Relaxed structures from a DFT study of the etch step *WF + *F → WF2(g) (the W is an adatom, and takes F from the terrace) on W(110) with 3.5 F per nm² on its terrace

They can include metastable forms and reference structures, such as a clean host or a free molecule. Learned potentials proposed many of the starting structures, and made any amorphous part.

A slab (F5W65), relaxed in r2SCAN+rVV10 with the first 32 atoms held:
70
Lattice="10.9511 0 0 -3.6504 10.3248 0 0 0 22.5" pbc="T T F"
W 0.913 1.291 6
W 3.65 1.291 6
W 6.388 1.291 6
W 9.126 1.291 6
W 0 3.872 6
W 2.738 3.872 6
W 5.475 3.872 6
W 8.213 3.872 6
W -0.913 6.453 6
W 1.825 6.453 6
W 4.563 6.453 6
W 7.301 6.453 6
W -1.825 9.034 6
W 0.913 9.034 6
W 3.65 9.034 6
W 6.388 9.034 6
W 0 0 8.235
W 2.738 0 8.235
W 5.476 0 8.235
W 8.213 0 8.235
W -0.913 2.581 8.235
W 1.825 2.581 8.235
W 4.563 2.581 8.235
W 7.301 2.581 8.235
W -1.825 5.162 8.235
W 0.913 5.162 8.235
W 3.65 5.162 8.235
W 6.388 5.162 8.235
W -2.738 7.744 8.235
W 0 7.744 8.235
W 2.738 7.744 8.235
W 5.475 7.744 8.235
W 0.894 1.273 10.432
W 2.745 3.873 10.449
W 4.575 6.484 10.437
W 3.644 1.278 10.462
W 6.374 1.304 10.514
W 9.114 1.289 10.502
W -0.005 3.866 10.509
W 5.479 3.878 10.463
W 8.213 3.871 10.507
W -0.901 6.445 10.514
W 7.311 6.447 10.462
W 1.831 6.456 10.506
W -1.82 9.022 10.461
W 0.913 9.034 10.493
W 3.646 9.043 10.493
W 6.392 9.036 10.461
W 1.786 2.522 12.614
W 3.669 5.196 12.629
W 6.435 5.16 12.619
W -2.707 7.745 12.619
W 5.45 7.736 12.597
W -0.863 10.317 12.625
W 7.284 10.316 12.595
W 5.473 0.086 12.674
W 10.021 2.473 12.669
W 4.539 2.635 12.745
W 7.299 2.687 12.704
W -1.816 5.276 12.7
W 2.734 7.689 12.67
W -0.004 7.83 12.68
W 4.569 10.221 12.663
W 0.961 5.029 12.768
F 6.905 0.23 14.263
F 8.684 2.656 14.296
F -0.529 5.049 14.317
F 1.336 7.613 14.283
W 2.896 3.738 14.527
F 3.108 3.632 16.389

A slab (F5W65), relaxed in r2SCAN+rVV10 with the first 32 atoms held:
70
Lattice="10.9511 0 0 -3.6504 10.3248 0 0 0 22.5" pbc="T T F"
W 0.913 1.291 6
W 3.65 1.291 6
W 6.388 1.291 6
W 9.126 1.291 6
W 0 3.872 6
W 2.738 3.872 6
W 5.475 3.872 6
W 8.213 3.872 6
W -0.913 6.453 6
W 1.825 6.453 6
W 4.563 6.453 6
W 7.301 6.453 6
W -1.825 9.034 6
W 0.913 9.034 6
W 3.65 9.034 6
W 6.388 9.034 6
W 0 0 8.235
W 2.738 0 8.235
W 5.476 0 8.235
W 8.213 0 8.235
W -0.913 2.581 8.235
W 1.825 2.581 8.235
W 4.563 2.581 8.235
W 7.301 2.581 8.235
W -1.825 5.162 8.235
W 0.913 5.162 8.235
W 3.65 5.162 8.235
W 6.388 5.162 8.235
W -2.738 7.744 8.235
W 0 7.744 8.235
W 2.738 7.744 8.235
W 5.475 7.744 8.235
W 2.732 3.84 10.442
W 0.904 1.296 10.5
W 3.652 1.29 10.497
W 6.379 1.293 10.506
W 9.129 1.292 10.488
W -0.008 3.872 10.485
W 5.465 3.87 10.509
W 8.196 3.877 10.47
W 1.821 6.446 10.475
W -0.919 6.455 10.46
W 4.557 6.454 10.46
W 7.302 6.462 10.459
W -1.817 9.039 10.465
W 0.935 9.029 10.491
W 3.645 9.05 10.48
W 6.406 9.061 10.463
W 7.401 2.59 12.628
W 3.57 5.116 12.613
W -1.826 5.183 12.611
W 0.887 5.236 12.617
W 5.486 7.728 12.591
W 8.219 7.719 12.628
W -0.008 7.762 12.631
W -0.978 10.282 12.6
W 8.16 0.065 12.689
W 1.852 2.565 12.658
W -0.944 2.709 12.657
W 6.349 5.24 12.749
W 7.305 10.213 12.662
W 1.893 10.294 12.715
W 4.455 2.537 12.753
W 2.759 7.736 12.755
F 6.177 3.412 14.098
F 0.398 2.35 14.216
F 9.634 0.144 14.252
F 4.857 1.152 14.313
W 4.417 6.527 14.509
F 4.264 6.595 16.381

A slab (F5W65), relaxed in r2SCAN+rVV10 with the first 32 atoms held:
70
Lattice="10.9511 0 0 -3.6504 10.3248 0 0 0 22.5" pbc="T T F"
W 0.913 1.291 6
W 3.65 1.291 6
W 6.388 1.291 6
W 9.126 1.291 6
W 0 3.872 6
W 2.738 3.872 6
W 5.475 3.872 6
W 8.213 3.872 6
W -0.913 6.453 6
W 1.825 6.453 6
W 4.563 6.453 6
W 7.301 6.453 6
W -1.825 9.034 6
W 0.913 9.034 6
W 3.65 9.034 6
W 6.388 9.034 6
W 0 0 8.235
W 2.738 0 8.235
W 5.476 0 8.235
W 8.213 0 8.235
W -0.913 2.581 8.235
W 1.825 2.581 8.235
W 4.563 2.581 8.235
W 7.301 2.581 8.235
W -1.825 5.162 8.235
W 0.913 5.162 8.235
W 3.65 5.162 8.235
W 6.388 5.162 8.235
W -2.738 7.744 8.235
W 0 7.744 8.235
W 2.738 7.744 8.235
W 5.475 7.744 8.235
W 0.891 1.258 10.443
W 2.746 3.869 10.447
W 4.592 6.484 10.443
W 3.642 1.283 10.461
W 6.377 1.301 10.517
W 9.116 1.285 10.504
W 0.007 3.853 10.467
W 5.479 3.879 10.46
W 8.215 3.867 10.477
W -0.898 6.443 10.486
W 7.312 6.449 10.486
W 1.834 6.463 10.489
W -1.806 9.012 10.484
W 0.915 9.031 10.505
W 3.648 9.049 10.497
W 6.387 9.031 10.489
W 1.793 2.491 12.614
W 7.257 2.699 12.634
W -1.741 5.141 12.623
W 3.676 5.199 12.602
W 2.765 7.668 12.644
W 5.406 7.792 12.634
W -3.619 10.298 12.595
W -0.864 10.307 12.64
W 5.439 0.114 12.671
W -0.908 2.586 12.667
W 4.519 2.624 12.744
W 0.953 5.046 12.712
W 6.454 5.136 12.652
W -2.664 7.712 12.665
W -0.023 7.724 12.715
W 4.603 10.239 12.745
F 8.498 1.801 14.099
F 6.64 6.917 14.101
F 1.43 7.892 14.255
F 3.107 10.191 14.265
W 2.757 3.839 14.501
F 2.817 3.804 16.38

A slab (F3W64), relaxed in r2SCAN+rVV10 with the first 32 atoms held:
67
Lattice="10.9511 0 0 -3.6504 10.3248 0 0 0 22.5" pbc="T T F"
W 0.913 1.291 6
W 3.65 1.291 6
W 6.388 1.291 6
W 9.126 1.291 6
W 0 3.872 6
W 2.738 3.872 6
W 5.475 3.872 6
W 8.213 3.872 6
W -0.913 6.453 6
W 1.825 6.453 6
W 4.563 6.453 6
W 7.301 6.453 6
W -1.825 9.034 6
W 0.913 9.034 6
W 3.65 9.034 6
W 6.388 9.034 6
W 0 0 8.235
W 2.738 0 8.235
W 5.476 0 8.235
W 8.213 0 8.235
W -0.913 2.581 8.235
W 1.825 2.581 8.235
W 4.563 2.581 8.235
W 7.301 2.581 8.235
W -1.825 5.162 8.235
W 0.913 5.162 8.235
W 3.65 5.162 8.235
W 6.388 5.162 8.235
W -2.738 7.744 8.235
W 0 7.744 8.235
W 2.738 7.744 8.235
W 5.475 7.744 8.235
W 0.905 1.294 10.479
W 3.649 1.29 10.481
W 6.384 1.292 10.507
W 9.114 1.296 10.506
W 0.008 3.864 10.48
W 2.741 3.869 10.474
W 5.481 3.862 10.471
W 8.208 3.864 10.494
W -0.91 6.453 10.477
W 1.828 6.459 10.472
W 4.572 6.455 10.477
W 7.298 6.454 10.48
W -1.822 9.034 10.479
W 0.905 9.038 10.477
W 3.649 9.037 10.474
W 6.394 9.029 10.466
W 2.75 0.008 12.637
W 10.931 0.016 12.624
W 1.801 2.578 12.645
W 4.546 2.62 12.628
W 3.636 5.149 12.622
W -1.755 5.201 12.598
W 0.919 5.17 12.637
W -0.004 7.747 12.638
W 2.738 7.706 12.617
W -2.697 7.763 12.65
W 5.416 7.776 12.645
W 4.61 10.227 12.625
W -0.873 2.557 12.71
W 7.291 2.702 12.744
W 6.426 5.136 12.656
W 1.78 10.316 12.664
F 6.989 0.714 14.092
F 6.573 6.837 14.13
F 8.708 2.674 14.311

A slab (F5W65), relaxed in r2SCAN+rVV10 with the first 32 atoms held:
70
Lattice="10.9511 0 0 -3.6504 10.3248 0 0 0 22.5" pbc="T T F"
W 0.913 1.291 6
W 3.65 1.291 6
W 6.388 1.291 6
W 9.126 1.291 6
W 0 3.872 6
W 2.738 3.872 6
W 5.475 3.872 6
W 8.213 3.872 6
W -0.913 6.453 6
W 1.825 6.453 6
W 4.563 6.453 6
W 7.301 6.453 6
W -1.825 9.034 6
W 0.913 9.034 6
W 3.65 9.034 6
W 6.388 9.034 6
W 0 0 8.235
W 2.738 0 8.235
W 5.476 0 8.235
W 8.213 0 8.235
W -0.913 2.581 8.235
W 1.825 2.581 8.235
W 4.563 2.581 8.235
W 7.301 2.581 8.235
W -1.825 5.162 8.235
W 0.913 5.162 8.235
W 3.65 5.162 8.235
W 6.388 5.162 8.235
W -2.738 7.744 8.235
W 0 7.744 8.235
W 2.738 7.744 8.235
W 5.475 7.744 8.235
W 0.9 1.26 10.438
W 2.733 3.874 10.449
W 4.587 6.478 10.424
W 3.635 1.296 10.486
W 6.383 1.297 10.491
W 9.112 1.299 10.48
W 0.003 3.864 10.477
W 5.474 3.873 10.503
W 8.212 3.871 10.505
W -0.897 6.444 10.515
W 1.828 6.445 10.474
W 7.311 6.453 10.5
W -1.82 9.027 10.508
W 0.906 9.033 10.488
W 3.648 9.036 10.464
W 6.389 9.038 10.466
W 5.517 0.032 12.609
W 8.217 0.017 12.634
W 1.798 2.548 12.632
W 10.027 2.608 12.633
W 3.665 5.183 12.625
W 5.477 7.718 12.603
W 2.745 7.776 12.616
W 7.295 10.302 12.609
W 4.541 2.529 12.702
W 7.328 2.582 12.718
W 6.311 5.142 12.662
W -1.731 5.165 12.675
W 0.905 5.198 12.746
W 8.112 7.725 12.675
W 0.113 7.79 12.682
W -0.943 10.311 12.691
F 6.953 3.995 14.296
F -2.21 6.481 14.262
F -0.571 8.92 14.303
W 2.74 3.875 14.55
F 4.307 2.782 14.97
F 1.198 4.977 15.014

A slab (F5W65), relaxed in r2SCAN+rVV10 with the first 32 atoms held:
70
Lattice="10.9511 0 0 -3.6504 10.3248 0 0 0 22.5" pbc="T T F"
W 0.913 1.291 6
W 3.65 1.291 6
W 6.388 1.291 6
W 9.126 1.291 6
W 0 3.872 6
W 2.738 3.872 6
W 5.475 3.872 6
W 8.213 3.872 6
W -0.913 6.453 6
W 1.825 6.453 6
W 4.563 6.453 6
W 7.301 6.453 6
W -1.825 9.034 6
W 0.913 9.034 6
W 3.65 9.034 6
W 6.388 9.034 6
W 0 0 8.235
W 2.738 0 8.235
W 5.476 0 8.235
W 8.213 0 8.235
W -0.913 2.581 8.235
W 1.825 2.581 8.235
W 4.563 2.581 8.235
W 7.301 2.581 8.235
W -1.825 5.162 8.235
W 0.913 5.162 8.235
W 3.65 5.162 8.235
W 6.388 5.162 8.235
W -2.738 7.744 8.235
W 0 7.744 8.235
W 2.738 7.744 8.235
W 5.475 7.744 8.235
W 2.725 3.835 10.44
W 4.559 6.453 10.443
W 6.411 9.063 10.425
W 0.916 1.29 10.484
W 3.641 1.288 10.478
W 6.383 1.296 10.493
W 9.116 1.307 10.477
W -0.013 3.878 10.482
W 5.472 3.866 10.497
W 8.211 3.874 10.499
W 1.827 6.444 10.475
W -0.912 6.456 10.502
W 7.303 6.459 10.497
W -1.815 9.031 10.498
W 0.922 9.025 10.498
W 3.662 9.025 10.462
W 8.218 0.011 12.622
W 1.85 2.563 12.616
W 10 2.611 12.644
W 3.621 5.14 12.625
W 0.896 5.186 12.63
W 5.485 7.771 12.617
W 1.88 10.309 12.581
W 7.301 10.3 12.608
W 2.707 0.009 12.688
W 4.547 2.583 12.693
W 7.313 2.556 12.711
W -1.787 5.163 12.707
W 6.376 5.162 12.671
W 2.742 7.749 12.74
W 8.145 7.747 12.659
W 0.094 7.751 12.676
F 5.895 2.567 14.322
F -2.226 6.557 14.284
F -0.441 8.988 14.288
W 4.585 6.438 14.543
F 6.167 5.336 14.918
F 3.047 7.528 15.031

A slab (F5W65), relaxed in r2SCAN+rVV10 with the first 32 atoms held:
70
Lattice="10.9511 0 0 -3.6504 10.3248 0 0 0 22.5" pbc="T T F"
W 0.913 1.291 6
W 3.65 1.291 6
W 6.388 1.291 6
W 9.126 1.291 6
W 0 3.872 6
W 2.738 3.872 6
W 5.475 3.872 6
W 8.213 3.872 6
W -0.913 6.453 6
W 1.825 6.453 6
W 4.563 6.453 6
W 7.301 6.453 6
W -1.825 9.034 6
W 0.913 9.034 6
W 3.65 9.034 6
W 6.388 9.034 6
W 0 0 8.235
W 2.738 0 8.235
W 5.476 0 8.235
W 8.213 0 8.235
W -0.913 2.581 8.235
W 1.825 2.581 8.235
W 4.563 2.581 8.235
W 7.301 2.581 8.235
W -1.825 5.162 8.235
W 0.913 5.162 8.235
W 3.65 5.162 8.235
W 6.388 5.162 8.235
W -2.738 7.744 8.235
W 0 7.744 8.235
W 2.738 7.744 8.235
W 5.475 7.744 8.235
W -0.005 3.84 10.426
W 3.657 9.063 10.439
W 0.926 1.283 10.482
W 3.648 1.291 10.516
W 6.381 1.295 10.496
W 9.12 1.29 10.454
W 2.729 3.881 10.485
W 5.467 3.886 10.498
W 8.204 3.879 10.486
W -0.902 6.444 10.49
W 1.827 6.455 10.459
W 4.565 6.459 10.492
W 7.295 6.457 10.475
W -1.813 9.014 10.476
W 0.912 9.031 10.508
W 6.388 9.028 10.475
W 8.187 0.03 12.61
W -0.905 2.577 12.593
W 4.523 2.613 12.632
W 0.917 5.122 12.637
W -1.797 5.194 12.606
W 5.497 7.721 12.64
W 8.212 7.731 12.628
W 2.745 7.781 12.64
W 7.235 10.298 12.602
W 5.512 0.021 12.694
W 1.786 2.553 12.684
W 7.409 2.608 12.661
W 3.668 5.143 12.739
W 6.372 5.195 12.694
W -0.966 10.25 12.685
W -0.032 7.766 12.755
F 2.379 1.259 14.284
F 4.99 1.373 14.26
F 6.667 3.756 14.265
W 1.842 6.442 14.564
F 3.402 5.349 15.003
F 0.288 7.531 15.02
